Relaxed structures from a DFT study of interstitial H near the interface of SiO2 on Si(110)

They can include metastable forms and reference structures, such as a clean host or a free molecule. Learned potentials proposed many of the starting structures, and made any amorphous part.

A periodic cell (H7O73Si152, net moment 1 μB), relaxed in r2SCAN:
232
Lattice="10.8886 0 0 0 11.5491 0 -0.1241 0.8352 31.0585" pbc="T T T"
Si 7.992 2.153 0.498
Si 1.583 4.128 0.477
Si 1.572 0.288 0.56
Si 7.978 6.069 0.622
Si 2.935 2.206 0.725
Si 2.914 6.061 0.654
Si 1.46 7.898 0.673
Si 2.782 9.845 0.672
Si 6.67 0.223 0.808
Si 6.719 4.111 0.843
Si 8.093 9.925 0.801
Si 6.719 8.034 0.855
Si 9.793 2.203 1.98
Si 0.1 0.261 2.433
Si 0.115 4.163 2.368
Si 9.533 6.035 2.435
Si 0.005 7.963 2.547
Si 9.558 9.923 2.614
Si 5.366 0.258 2.737
Si 4.09 6.026 2.692
Si 4.015 9.883 2.684
Si 4.055 2.202 2.768
Si 5.423 4.097 2.772
Si 5.399 7.985 2.767
H 8.795 2.229 3.368
Si 1.294 0.289 4.503
Si 1.285 4.116 4.465
Si 8.198 6.03 4.457
Si 1.304 7.962 4.527
Si 6.751 0.218 4.621
Si 2.645 2.205 4.608
Si 2.657 6.036 4.55
Si 6.837 7.963 4.597
Si 2.64 9.9 4.572
Si 8.188 9.9 4.556
Si 6.773 4.161 4.654
Si 7.976 2.184 4.794
Si 10.846 4.122 6.427
Si 9.493 6.045 6.434
Si 5.376 0.248 6.515
Si 10.852 0.266 6.459
Si 4.042 2.2 6.501
Si 9.505 2.19 6.534
Si 5.382 4.146 6.531
Si 4.02 6.059 6.484
Si 5.417 7.966 6.492
Si 10.854 7.963 6.472
Si 4.02 9.877 6.493
Si 9.502 9.891 6.496
Si 1.329 0.266 8.39
Si 6.76 0.265 8.419
Si 2.684 2.195 8.415
Si 8.121 2.194 8.427
Si 1.321 4.119 8.366
Si 6.763 4.123 8.43
Si 8.122 6.047 8.367
Si 2.675 6.051 8.41
Si 1.311 7.965 8.414
Si 6.758 7.968 8.426
Si 2.678 9.88 8.427
Si 8.123 9.89 8.409
Si 4.042 2.193 10.338
Si 9.487 2.191 10.335
Si 5.402 4.12 10.348
Si 10.844 4.121 10.294
Si 4.043 6.045 10.329
Si 9.482 6.045 10.293
Si 10.845 7.967 10.339
Si 9.489 9.891 10.327
Si -0.039 11.815 10.319
Si 5.401 11.813 10.34
Si 5.407 7.969 10.358
Si 4.041 9.888 10.355
Si 2.666 2.191 12.247
Si 8.123 2.187 12.245
Si 1.317 4.126 12.221
Si 2.683 6.048 12.246
Si 8.128 6.046 12.222
Si 6.769 4.119 12.262
Si 1.319 7.97 12.274
Si 6.77 7.977 12.287
Si 2.684 9.891 12.286
Si 8.14 9.891 12.252
Si 1.316 11.808 12.251
Si 6.77 11.804 12.253
Si 4.053 2.176 14.144
Si 9.507 2.185 14.136
Si -0.04 4.117 14.146
Si 9.487 6.052 14.138
Si 5.394 4.106 14.174
Si 4.067 6.062 14.153
Si -0.035 7.969 14.21
Si 5.404 7.987 14.222
Si 4.023 9.895 14.237
Si 9.485 9.884 14.186
Si -0.036 11.808 14.183
Si 5.402 11.814 14.167
Si 1.443 4.1 15.979
Si 8.064 6.043 16.006
Si 2.7 6.06 16.048
Si 2.753 2.157 16.086
Si 8.196 2.193 16.063
Si 6.77 4.088 16.079
Si 8.068 9.899 16.07
Si 1.31 11.84 16.124
Si 6.771 11.847 16.076
Si 1.286 7.96 16.177
Si 6.697 7.98 16.2
Si 2.657 9.89 16.19
Si 9.489 5.932 17.831
Si 0.162 4.185 17.884
Si 4.102 2.172 18.03
Si 9.62 2.322 17.961
Si 5.435 4.103 18.032
Si 4.016 5.981 17.985
Si 10.671 7.954 18.031
Si 9.407 9.953 17.973
Si 5.444 11.791 18.018
Si -0.06 11.812 18.061
Si 5.279 7.931 18.162
Si 3.985 9.963 18.169
O 8.568 5.511 19.143
H 3.197 2.177 19.219
O 8.577 2.756 19.169
O 0.993 4.33 19.32
O 3.077 5.953 19.336
O 6.419 11.709 19.345
O 6.349 4.124 19.414
O 8.52 10.08 19.364
O 0.854 11.595 19.416
O 6.098 7.666 19.589
O 3.122 10.263 19.555
Si 7.934 4.138 19.731
Si 1.895 5.327 20.234
Si 0.272 7.916 20.318
Si 7.423 10.845 20.267
Si 1.765 10.649 20.368
O 1.019 6.554 20.817
O 1.052 9.261 20.784
H 9.832 7.943 20.959
Si 6.109 8.177 21.117
O 6.648 9.704 21.113
O 8.261 4.136 21.287
O 8.091 11.886 21.306
O 2.511 4.508 21.471
O 1.98 11.46 21.737
O 4.625 8.202 21.782
O 6.988 7.197 22.082
O 3.134 2.098 22.376
O 4.973 3.994 22.378
Si 3.378 3.689 22.534
Si 8.741 4.604 22.735
Si 7.717 0.839 22.798
O 6.627 2.023 22.799
O 9.203 6.165 22.8
Si 2.112 0.979 22.939
O 9.993 3.722 23.216
Si 8.113 7.278 23.264
O 0.737 1.696 23.403
Si 6.105 3.423 23.403
Si 4.454 8.33 23.389
O 8.427 8.873 23.418
O 9.058 1.281 23.557
O 7.396 4.377 23.632
O 7.033 11.175 23.585
O 3.209 9.268 23.762
Si 10.241 2.297 23.946
O 4.149 6.854 24.004
O 5.83 8.928 24.017
O 2.949 4.048 24.065
Si 7.242 9.71 24.185
O 2.698 11.77 24.249
H 0.361 9.212 24.627
O 0.786 10.072 24.598
Si 2.385 10.258 24.747
O 5.359 3.275 24.844
O 7.841 6.869 24.83
Si 3.908 3.794 25.357
Si 3.631 6.697 25.535
O 10.172 2.552 25.552
O 2.028 6.97 25.611
O 7.618 9.898 25.747
O 10.315 7.2 25.886
O 9.131 4.912 26.088
O 4.009 5.231 26.11
Si 8.843 6.502 26.053
O 3.277 2.667 26.311
O 2.853 10.011 26.284
H 6.767 12.254 26.289
O 4.385 7.849 26.369
Si 9.478 3.455 26.701
Si 0.828 7.022 26.689
Si 6.802 10.874 26.769
O 5.31 10.309 26.901
Si 4.087 9.292 27.044
O 8.097 2.828 27.286
O 8.18 7.045 27.418
O 1.357 1.277 27.54
O 0.883 5.699 27.586
Si 2.636 2.244 27.719
O 1.05 8.247 27.706
O 10.443 3.573 28.003
O 7.483 10.806 28.236
O 9.863 11.987 28.333
O 2.156 3.587 28.493
O 9.707 9.383 28.491
O 3.699 1.434 28.641
Si 7.382 3.356 28.64
Si 0.787 4.444 28.578
O 7.31 4.956 28.628
O 3.895 8.943 28.615
O 5.863 2.824 28.715
Si 7.424 6.55 28.749
Si 0.543 12.087 28.722
O 5.937 7.187 28.826
Si 0.381 9.146 28.851
O 1.129 10.583 28.894
Si 8.943 10.76 28.878
Si 4.805 2.045 29.65
Si 4.802 8.038 29.61
O 8.226 2.873 29.941
O 0.691 1.296 30.149
O 0.585 4.906 30.116
O 8.305 6.933 30.069
O 0.491 8.495 30.324
O 3.817 7.039 30.419
O 5.579 0.917 30.511
O 8.876 10.848 30.485
O 5.572 9.028 30.625
H 3.623 10.63 30.611
O 4.045 3.042 30.674
H 5.622 5.019 30.78

A periodic cell (H7O73Si152, charge -1), relaxed in r2SCAN:
232
Lattice="10.8886 0 0 0 11.5491 0 -0.1241 0.8352 31.0585" pbc="T T T"
Si 8.027 2.157 0.489
Si 1.586 4.131 0.485
Si 1.576 0.294 0.567
Si 7.987 6.067 0.632
Si 2.94 2.211 0.733
Si 2.921 6.059 0.66
Si 1.472 7.901 0.686
Si 2.792 9.851 0.68
Si 6.684 0.241 0.81
Si 6.736 4.104 0.847
Si 8.099 9.934 0.812
Si 6.733 8.038 0.864
Si 9.813 2.213 1.942
Si 0.101 0.28 2.423
Si 0.116 4.159 2.362
Si 9.544 6.036 2.442
Si 0.008 7.97 2.549
Si 9.569 9.935 2.619
Si 5.38 0.266 2.739
Si 4.102 6.022 2.696
Si 4.028 9.891 2.691
Si 4.064 2.205 2.771
Si 5.437 4.094 2.775
Si 5.405 7.988 2.771
H 8.812 2.225 3.358
Si 1.289 0.296 4.503
Si 1.277 4.122 4.464
Si 2.659 6.036 4.548
Si 8.2 6.021 4.456
Si 1.309 7.967 4.526
Si 6.757 0.228 4.632
Si 2.641 2.211 4.609
Si 6.843 7.961 4.602
Si 2.64 9.909 4.574
Si 8.187 9.905 4.553
Si 6.781 4.147 4.664
Si 7.987 2.178 4.808
Si 10.848 4.113 6.431
Si 9.496 6.04 6.432
Si 5.376 0.248 6.509
Si 10.854 0.274 6.46
Si 4.044 2.203 6.497
Si 9.5 2.189 6.547
Si 5.381 4.152 6.525
Si 4.013 6.061 6.489
Si 5.411 7.966 6.491
Si 10.852 7.964 6.469
Si 4.015 9.879 6.5
Si 9.503 9.897 6.492
Si 1.322 0.266 8.392
Si 6.76 0.27 8.412
Si 2.68 2.193 8.409
Si 8.125 2.197 8.426
Si 1.316 4.116 8.373
Si 6.761 4.12 8.425
Si 8.118 6.045 8.367
Si 2.663 6.052 8.413
Si 1.302 7.965 8.418
Si 6.757 7.967 8.422
Si 2.666 9.877 8.429
Si 8.12 9.891 8.404
Si 4.037 2.19 10.334
Si 9.477 2.193 10.345
Si 5.4 4.117 10.342
Si 10.839 4.119 10.296
Si 4.037 6.042 10.327
Si 9.473 6.041 10.294
Si 10.833 7.963 10.339
Si 9.482 9.891 10.325
Si 5.399 11.81 10.334
Si 10.841 11.816 10.323
Si 5.402 7.967 10.354
Si 4.036 9.886 10.352
Si 2.659 2.188 12.244
Si 1.309 4.122 12.221
Si 2.675 6.044 12.244
Si 8.12 6.041 12.219
Si 8.118 2.181 12.257
Si 6.764 4.114 12.26
Si 1.312 7.967 12.271
Si 6.765 7.975 12.285
Si 2.677 9.89 12.283
Si 8.134 9.89 12.25
Si 1.309 11.807 12.252
Si 6.763 11.801 12.252
Si 4.045 2.173 14.141
Si 9.499 2.181 14.145
Si -0.046 4.112 14.149
Si 9.48 6.048 14.138
Si 5.387 4.104 14.171
Si 4.06 6.061 14.151
Si -0.042 7.966 14.208
Si 5.398 7.984 14.219
Si 4.016 9.892 14.235
Si 9.479 9.883 14.185
Si -0.04 11.806 14.184
Si 5.395 11.812 14.164
Si 1.436 4.097 15.983
Si 8.058 6.041 16.008
Si 2.695 6.057 16.048
Si 2.748 2.155 16.084
Si 8.19 2.192 16.072
Si 6.763 4.086 16.077
Si 8.062 9.897 16.07
Si 1.305 11.836 16.126
Si 6.764 11.845 16.075
Si 1.28 7.957 16.175
Si 6.691 7.978 16.198
Si 2.651 9.886 16.189
Si 9.483 5.928 17.831
Si 0.157 4.181 17.886
Si 4.097 2.17 18.027
Si 9.613 2.319 17.966
Si 5.431 4.1 18.026
Si 4.011 5.978 17.983
Si 10.666 7.951 18.03
Si 9.402 9.952 17.972
Si 5.439 11.788 18.016
Si -0.064 11.811 18.06
Si 5.274 7.928 18.16
Si 3.978 9.96 18.167
H 3.197 2.176 19.221
O 8.583 2.753 19.188
O 8.568 5.509 19.15
O 0.984 4.327 19.327
O 3.074 5.948 19.339
O 6.412 11.707 19.348
O 6.346 4.119 19.41
O 8.518 10.08 19.368
O 0.844 11.595 19.423
O 6.094 7.665 19.59
O 3.116 10.261 19.556
Si 7.929 4.135 19.733
Si 1.89 5.325 20.234
Si 0.268 7.914 20.315
Si 7.419 10.844 20.266
Si 1.76 10.647 20.368
O 1.017 6.554 20.819
O 1.047 9.259 20.787
H 9.831 7.941 20.962
Si 6.107 8.177 21.116
O 6.646 9.703 21.116
O 8.239 4.141 21.294
O 8.086 11.886 21.307
O 2.507 4.507 21.474
O 1.978 11.458 21.738
O 4.625 8.202 21.785
O 6.988 7.197 22.083
O 3.131 2.097 22.378
O 4.971 3.993 22.38
Si 3.376 3.689 22.535
Si 8.735 4.604 22.736
Si 7.715 0.839 22.799
O 6.627 2.024 22.804
O 9.201 6.163 22.8
Si 2.109 0.977 22.939
O 9.988 3.718 23.207
Si 8.114 7.279 23.263
O 0.733 1.695 23.402
Si 6.103 3.424 23.407
Si 4.457 8.33 23.392
O 8.429 8.875 23.411
O 9.056 1.278 23.559
O 7.394 4.378 23.641
O 7.029 11.174 23.584
O 3.215 9.271 23.765
Si 10.238 2.297 23.947
O 4.151 6.854 24.005
O 5.835 8.926 24.018
O 2.947 4.048 24.066
Si 7.245 9.71 24.184
O 2.695 11.769 24.249
O 0.79 10.068 24.601
H 0.36 9.213 24.681
O 5.356 3.275 24.846
O 7.845 6.876 24.83
Si 2.388 10.257 24.753
Si 3.904 3.792 25.361
O 10.17 2.559 25.55
Si 3.63 6.699 25.537
O 2.029 6.976 25.606
O 7.631 9.897 25.741
O 10.319 7.211 25.882
O 9.141 4.92 26.081
O 4.005 5.231 26.11
Si 8.848 6.51 26.056
O 3.276 2.661 26.308
O 2.861 10.013 26.287
H 6.786 12.251 26.291
O 4.386 7.851 26.368
Si 9.476 3.462 26.703
Si 0.83 7.02 26.689
Si 6.816 10.871 26.77
O 5.321 10.308 26.881
Si 4.097 9.295 27.047
O 8.088 2.839 27.267
O 8.186 7.052 27.419
O 1.359 1.27 27.529
O 0.883 5.685 27.563
Si 2.636 2.237 27.72
O 1.057 8.237 27.712
O 10.44 3.575 28.004
O 7.494 10.792 28.233
O 9.871 11.979 28.332
O 2.155 3.585 28.481
O 9.718 9.377 28.495
O 3.7 1.43 28.639
Si 7.366 3.361 28.627
Si 0.789 4.444 28.578
O 7.307 4.963 28.606
O 3.911 8.954 28.616
O 5.843 2.838 28.688
Si 0.553 12.08 28.721
Si 7.426 6.554 28.752
O 5.94 7.195 28.817
Si 0.391 9.141 28.859
O 1.141 10.576 28.878
Si 8.952 10.753 28.886
Si 4.806 2.054 29.648
Si 4.814 8.046 29.619
O 8.206 2.863 29.915
O 0.715 1.29 30.139
O 0.603 4.926 30.106
O 8.306 6.933 30.069
O 0.505 8.497 30.33
O 3.825 7.051 30.42
O 5.599 0.936 30.502
O 8.88 10.844 30.488
O 5.594 9.034 30.624
H 3.636 10.624 30.622
O 4.04 3.05 30.664
H 5.642 5.027 30.78

A periodic cell (H7O73Si152, charge -1), relaxed in r2SCAN:
232
Lattice="10.8886 0 0 0 11.5491 0 -0.1241 0.8352 31.0585" pbc="T T T"
Si 1.519 4.103 0.531
Si 1.538 0.332 0.604
Si 7.933 2.16 0.631
Si 7.97 6.096 0.648
Si 2.879 6.037 0.668
Si 1.47 7.894 0.659
Si 2.749 9.873 0.705
Si 6.629 0.218 0.848
Si 2.917 2.222 0.756
Si 6.694 4.142 0.858
Si 6.693 8.047 0.874
Si 8.066 9.938 0.88
Si 9.52 2.196 2.428
Si 0.033 4.12 2.439
Si 0.073 0.317 2.487
Si 9.537 6.053 2.45
Si 0.052 7.95 2.545
Si 9.66 9.915 2.577
Si 4.053 6.035 2.698
Si 4.019 9.888 2.695
Si 5.335 0.281 2.758
Si 4.037 2.224 2.787
Si 5.396 4.125 2.777
Si 5.372 7.97 2.767
H 7.136 9.892 2.793
Si 8.041 9.899 4.269
Si 8.189 2.202 4.446
Si 1.307 0.288 4.519
Si 1.282 4.127 4.486
Si 8.193 6.037 4.457
Si 1.31 7.962 4.544
Si 6.799 0.312 4.57
Si 2.637 2.216 4.627
Si 6.844 4.122 4.585
Si 2.652 6.036 4.565
Si 6.808 7.931 4.594
Si 2.646 9.898 4.572
Si 10.822 0.237 6.438
Si 9.504 2.187 6.411
Si 10.84 4.125 6.431
Si 9.504 6.059 6.424
Si 9.407 9.899 6.363
Si 5.43 0.285 6.479
Si 4.062 2.209 6.495
Si 5.441 4.125 6.483
Si 4.06 6.038 6.463
Si 5.427 7.962 6.492
Si 10.82 8.008 6.456
Si 4.065 9.899 6.462
Si 1.33 0.268 8.35
Si 8.132 2.192 8.341
Si 6.778 0.263 8.4
Si 2.691 2.196 8.4
Si 1.333 4.123 8.352
Si 6.783 4.124 8.404
Si 2.693 6.048 8.377
Si 8.131 6.056 8.35
Si 1.33 7.974 8.361
Si 6.775 7.981 8.416
Si 2.7 9.896 8.388
Si 8.15 9.895 8.358
Si 4.051 2.195 10.319
Si 9.5 2.192 10.262
Si -0.036 4.126 10.272
Si 5.412 4.122 10.318
Si 4.053 6.05 10.303
Si 9.499 6.056 10.269
Si -0.02 7.977 10.3
Si 5.416 7.975 10.339
Si 4.05 9.894 10.327
Si 9.496 9.892 10.288
Si -0.027 11.814 10.284
Si 5.413 11.818 10.316
Si 2.674 2.195 12.227
Si 8.136 2.191 12.188
Si 1.324 4.129 12.2
Si 6.782 4.124 12.23
Si 2.692 6.051 12.221
Si 8.14 6.054 12.196
Si 1.329 7.975 12.245
Si 8.156 9.894 12.223
Si 1.322 11.812 12.223
Si 6.783 11.807 12.227
Si 6.779 7.984 12.268
Si 2.693 9.897 12.261
Si 4.062 2.179 14.122
Si 9.513 2.188 14.092
Si -0.033 4.12 14.122
Si 5.406 4.109 14.146
Si 4.076 6.065 14.128
Si 9.493 6.058 14.117
Si 5.414 11.818 14.142
Si -0.026 7.974 14.184
Si 5.412 7.991 14.204
Si 4.031 9.901 14.215
Si 9.491 9.888 14.165
Si -0.028 11.812 14.157
Si 8.203 2.196 16.025
Si 1.45 4.102 15.956
Si 8.068 6.049 15.987
Si 2.709 6.061 16.026
Si 2.764 2.16 16.066
Si 6.777 4.091 16.055
Si 8.073 9.901 16.052
Si 1.315 11.844 16.102
Si 6.776 11.849 16.056
Si 1.294 7.964 16.152
Si 6.698 7.985 16.189
Si 2.665 9.895 16.171
Si 9.493 5.934 17.808
Si 9.624 2.325 17.927
Si 0.165 4.187 17.857
Si 4.112 2.177 18.011
Si 5.447 4.106 18.01
Si 4.02 5.979 17.965
Si 10.676 7.957 18.004
Si 9.41 9.956 17.955
Si -0.056 11.817 18.038
Si 5.451 11.792 18
Si 5.277 7.933 18.154
Si 3.983 9.97 18.158
O 8.58 2.758 19.137
O 8.584 5.513 19.131
H 3.211 2.185 19.204
O 0.987 4.33 19.299
O 3.084 5.938 19.321
O 6.421 11.703 19.332
O 6.359 4.132 19.396
O 8.527 10.08 19.352
O 0.85 11.606 19.402
O 3.122 10.282 19.547
O 6.082 7.658 19.59
Si 7.946 4.138 19.711
Si 1.891 5.325 20.212
Si 0.271 7.918 20.29
Si 7.425 10.838 20.253
Si 1.758 10.657 20.355
O 1.022 6.559 20.791
O 1.05 9.264 20.758
H 9.835 7.941 20.938
Si 6.098 8.175 21.116
O 6.65 9.696 21.099
O 8.278 4.123 21.268
O 8.087 11.88 21.297
O 2.489 4.506 21.458
O 1.952 11.459 21.735
O 4.615 8.212 21.783
O 6.971 7.194 22.087
O 3.097 2.096 22.372
O 4.948 3.98 22.356
Si 3.352 3.686 22.523
Si 8.727 4.596 22.725
Si 7.699 0.829 22.787
O 6.606 2.012 22.779
O 9.184 6.157 22.796
Si 2.083 0.974 22.943
O 9.969 3.715 23.232
Si 8.095 7.266 23.274
O 0.707 1.685 23.419
Si 6.081 3.411 23.382
Si 4.436 8.331 23.391
O 8.409 8.861 23.431
O 9.03 1.273 23.558
O 7.368 4.371 23.602
O 7.01 11.161 23.562
O 3.196 9.276 23.763
Si 10.21 2.287 23.964
O 4.111 6.856 23.997
O 5.814 8.918 24.024
O 2.931 4.051 24.053
Si 7.223 9.707 24.189
O 2.682 11.77 24.248
O 0.778 10.076 24.61
H 0.341 9.229 24.716
O 5.336 3.264 24.823
O 7.824 6.847 24.835
Si 2.377 10.259 24.761
Si 3.89 3.792 25.346
Si 3.608 6.694 25.535
O 10.125 2.534 25.568
O 2.005 6.956 25.637
O 7.598 9.916 25.744
O 10.293 7.164 25.892
O 9.082 4.884 26.111
O 4.003 5.228 26.095
Si 8.815 6.48 26.072
H 6.69 0.705 26.25
O 3.252 2.677 26.304
O 2.857 10.009 26.291
O 4.375 7.844 26.357
Si 9.462 3.439 26.739
Si 0.802 7.037 26.715
Si 6.777 10.89 26.77
O 5.306 10.281 26.936
Si 4.076 9.272 27.065
O 8.125 2.799 27.397
O 8.155 7.045 27.427
O 1.365 1.306 27.578
Si 2.642 2.277 27.738
O 0.864 5.756 27.667
O 1 8.311 27.671
O 10.475 3.581 27.994
O 7.478 10.875 28.218
O 9.857 12.027 28.361
O 2.172 3.635 28.493
O 9.679 9.431 28.511
O 3.737 1.49 28.633
Si 0.787 4.462 28.612
O 3.868 8.888 28.623
O 7.397 4.956 28.688
O 5.922 2.854 28.829
Si 7.45 3.357 28.768
Si 7.429 6.554 28.784
O 5.917 7.138 28.839
Si 0.534 12.121 28.756
Si 0.353 9.183 28.856
O 1.114 10.614 28.909
Si 8.916 10.811 28.912
Si 4.779 7.987 29.631
Si 4.812 2.071 29.697
O 8.296 2.912 30.085
O 8.301 6.985 30.089
O 0.682 1.334 30.176
O 0.542 4.87 30.153
O 0.49 8.502 30.309
O 3.788 6.979 30.424
O 5.543 0.909 30.541
O 8.803 10.893 30.503
O 5.544 8.991 30.63
H 3.57 10.709 30.623
O 4.023 3.066 30.698
H 5.625 5.038 30.772

A periodic cell (H7O73Si152, charge -1), relaxed in r2SCAN:
232
Lattice="10.8886 0 0 0 11.5491 0 -0.1241 0.8352 31.0585" pbc="T T T"
Si 1.631 0.387 0.556
Si 7.947 2.145 0.62
Si 1.51 4.089 0.56
Si 7.976 6.083 0.644
Si 2.988 2.255 0.722
Si 2.849 6.029 0.683
Si 1.45 7.914 0.671
Si 2.749 9.878 0.704
Si 6.63 0.213 0.841
Si 6.65 8.002 0.831
Si 7.994 9.875 0.761
Si 6.706 4.131 0.857
Si 9.512 2.232 2.429
Si 0.028 4.109 2.447
Si 0.314 0.642 2.472
Si 9.526 6.028 2.455
H 10.263 10.84 2.472
Si 0.01 7.896 2.552
Si 4.078 6.038 2.694
Si 9.26 9.536 2.65
Si 4.007 9.883 2.696
Si 5.361 0.253 2.774
Si 4.071 2.213 2.782
Si 5.423 4.119 2.786
Si 5.393 7.99 2.784
Si 8.198 2.175 4.445
Si 1.357 0.317 4.534
Si 1.298 4.121 4.477
Si 8.189 6.036 4.46
Si 1.305 7.965 4.529
Si 6.822 0.26 4.586
Si 2.681 2.231 4.63
Si 6.857 4.109 4.605
Si 2.654 6.039 4.557
Si 6.789 7.926 4.64
Si 8.112 9.843 4.62
Si 2.643 9.894 4.574
Si 10.859 0.266 6.444
Si 9.507 2.19 6.417
Si 10.859 4.12 6.425
Si 9.496 6.038 6.428
Si 5.425 0.264 6.488
Si 4.084 2.213 6.511
Si 5.458 4.122 6.497
Si 4.035 6.014 6.472
Si 5.391 7.931 6.522
Si 10.857 7.957 6.469
Si 4.055 9.887 6.475
Si 9.512 9.89 6.495
Si 8.135 2.187 8.349
Si 1.345 0.263 8.37
Si 6.779 0.263 8.404
Si 2.699 2.186 8.41
Si 1.331 4.105 8.362
Si 6.794 4.124 8.415
Si 2.686 6.02 8.391
Si 8.137 6.048 8.362
Si 1.348 7.959 8.388
Si 6.77 7.964 8.429
Si 2.701 9.886 8.401
Si 8.131 9.883 8.402
Si 4.053 2.187 10.327
Si 9.496 2.183 10.273
Si -0.036 4.11 10.282
Si 5.419 4.112 10.326
Si 4.055 6.038 10.311
Si 9.503 6.047 10.281
Si -0.013 7.962 10.315
Si 4.054 9.886 10.336
Si 9.507 9.88 10.31
Si -0.024 11.81 10.294
Si 5.416 11.811 10.322
Si 5.417 7.964 10.35
Si 2.679 2.187 12.233
Si 8.135 2.179 12.196
Si 1.329 4.121 12.206
Si 6.785 4.114 12.239
Si 2.695 6.039 12.229
Si 8.141 6.041 12.205
Si 8.154 9.881 12.233
Si 1.329 11.805 12.229
Si 6.785 11.797 12.233
Si 1.337 7.966 12.255
Si 6.781 7.97 12.275
Si 2.697 9.888 12.267
Si 4.065 2.17 14.13
Si 9.516 2.179 14.098
Si -0.028 4.111 14.127
Si 9.497 6.047 14.121
Si 4.079 6.054 14.134
Si 5.417 11.808 14.149
Si 5.409 4.1 14.153
Si -0.021 7.964 14.191
Si 5.415 7.98 14.212
Si 4.036 9.891 14.221
Si 9.496 9.879 14.17
Si -0.024 11.802 14.162
Si 8.207 2.187 16.031
Si 1.454 4.093 15.962
Si 8.073 6.04 15.989
Si 2.714 6.051 16.032
Si 2.767 2.15 16.073
Si 6.782 4.083 16.06
Si 8.078 9.893 16.056
Si 1.32 11.835 16.106
Si 6.781 11.842 16.061
Si 1.3 7.955 16.158
Si 6.705 7.977 16.195
Si 2.67 9.886 16.175
Si 9.499 5.929 17.81
Si 9.628 2.319 17.933
Si 0.17 4.18 17.862
Si 4.116 2.169 18.017
Si 5.452 4.098 18.015
Si 4.026 5.973 17.97
Si 10.681 7.951 18.008
Si 9.415 9.95 17.959
Si -0.051 11.811 18.042
Si 5.458 11.786 18.005
Si 5.285 7.926 18.157
Si 3.991 9.962 18.159
O 8.589 2.753 19.148
O 8.585 5.51 19.131
H 3.218 2.177 19.212
O 0.992 4.325 19.306
O 3.088 5.936 19.325
O 6.428 11.701 19.34
O 6.364 4.123 19.403
O 8.532 10.076 19.358
O 0.857 11.601 19.406
O 3.128 10.27 19.548
O 6.089 7.659 19.597
Si 7.95 4.135 19.713
Si 1.896 5.322 20.215
Si 0.276 7.914 20.293
Si 7.433 10.837 20.259
Si 1.766 10.65 20.355
O 1.027 6.555 20.798
O 1.053 9.26 20.765
H 9.84 7.937 20.943
Si 6.1 8.18 21.12
O 6.659 9.698 21.111
O 8.284 4.132 21.271
O 8.098 11.875 21.306
O 2.498 4.505 21.462
O 1.967 11.453 21.734
O 4.614 8.223 21.782
O 6.965 7.2 22.102
O 3.116 2.093 22.363
O 4.96 3.985 22.358
Si 3.366 3.684 22.52
Si 8.737 4.606 22.725
Si 7.712 0.834 22.792
O 6.618 2.015 22.777
O 9.186 6.17 22.803
Si 2.097 0.975 22.933
O 9.986 3.729 23.227
Si 8.091 7.272 23.284
O 0.72 1.693 23.399
Si 6.095 3.415 23.38
Si 4.427 8.339 23.388
O 8.4 8.867 23.455
O 9.042 1.289 23.561
O 7.383 4.373 23.606
O 7.025 11.175 23.585
O 3.178 9.273 23.758
Si 10.23 2.3 23.953
O 4.105 6.859 23.985
O 5.797 8.94 24.029
O 2.942 4.04 24.053
Si 7.212 9.716 24.206
O 2.69 11.776 24.246
O 0.777 10.093 24.63
H 0.343 9.241 24.697
O 5.353 3.268 24.823
O 7.818 6.845 24.843
Si 2.38 10.268 24.76
Si 3.906 3.79 25.343
Si 3.604 6.691 25.523
O 10.164 2.549 25.559
O 2 6.949 25.635
O 7.569 9.915 25.77
O 10.284 7.175 25.911
O 9.094 4.889 26.112
O 4.008 5.23 26.087
Si 8.809 6.481 26.079
O 3.281 2.675 26.309
O 4.376 7.844 26.338
O 2.877 10.022 26.285
H 6.643 12.242 26.294
Si 9.49 3.444 26.73
Si 0.801 7.045 26.718
Si 6.76 10.879 26.812
O 5.308 10.248 27.037
Si 4.062 9.252 27.075
O 8.16 2.787 27.383
O 8.125 7.034 27.428
O 1.375 1.321 27.566
Si 2.65 2.293 27.737
O 0.86 5.779 27.69
O 1.018 8.328 27.657
O 10.492 3.591 27.994
O 7.495 10.883 28.248
O 9.874 12.038 28.366
O 2.185 3.656 28.481
O 9.702 9.436 28.498
Si 0.797 4.475 28.621
O 3.803 8.821 28.613
O 3.723 1.505 28.658
O 7.378 4.93 28.677
O 5.963 2.782 28.792
Si 7.473 3.332 28.751
Si 7.401 6.528 28.781
O 5.881 7.098 28.846
Si 0.378 9.193 28.848
Si 0.555 12.137 28.75
O 1.131 10.628 28.905
Si 8.948 10.813 28.905
Si 4.702 7.909 29.62
Si 4.824 2.087 29.692
O 8.316 2.903 30.077
O 8.283 6.965 30.077
O 0.7 1.356 30.166
O 0.553 4.858 30.168
O 0.502 8.513 30.302
O 3.697 6.896 30.387
O 8.868 10.88 30.512
O 5.497 0.914 30.572
H 3.571 10.683 30.623
O 4.101 3.156 30.665
O 5.409 8.9 30.667
H 5.638 5.053 30.773
